Relaxed crystal structures

Ba2Pd9Sb3 (C2/c), relaxed in r2SCAN:
{"group": "C2/c", "cell": {"a": 14.227, "b": 8.08, "c": 11.113, "beta": 116.7}, "sites": [["Ba", "8f", 0.171, 0.0912, 0.248], ["Pd", "4e", 0, 0.3821, 0.25], ["Pd", "8f", 0.0599, 0.0786, 0.9292], ["Pd", "8f", 0.0813, 0.4162, -0.0088], ["Pd", "8f", 0.1004, 0.3121, 0.7489], ["Pd", "8f", 0.232, 0.4166, 0.4409], ["Sb", "4c", 0.25, 0.25, 0], ["Sb", "8f", 0.0829, 0.2456, 0.4984]]}

Ba2Pd9Sb3 (C2/c), relaxed in PBEsol:
{"group": "C2/c", "cell": {"a": 14.142, "b": 7.989, "c": 10.815, "beta": 116.66}, "sites": [["Ba", "8f", 0.1722, 0.0904, 0.2471], ["Pd", "4e", 0, 0.3797, 0.25], ["Pd", "8f", 0.057, 0.0818, 0.9191], ["Pd", "8f", 0.0858, 0.4173, 0.0054], ["Pd", "8f", 0.0995, 0.3233, 0.7478], ["Pd", "8f", 0.2293, 0.4157, 0.4373], ["Sb", "4c", 0.25, 0.25, 0], ["Sb", "8f", 0.0833, 0.2405, 0.4988]]}
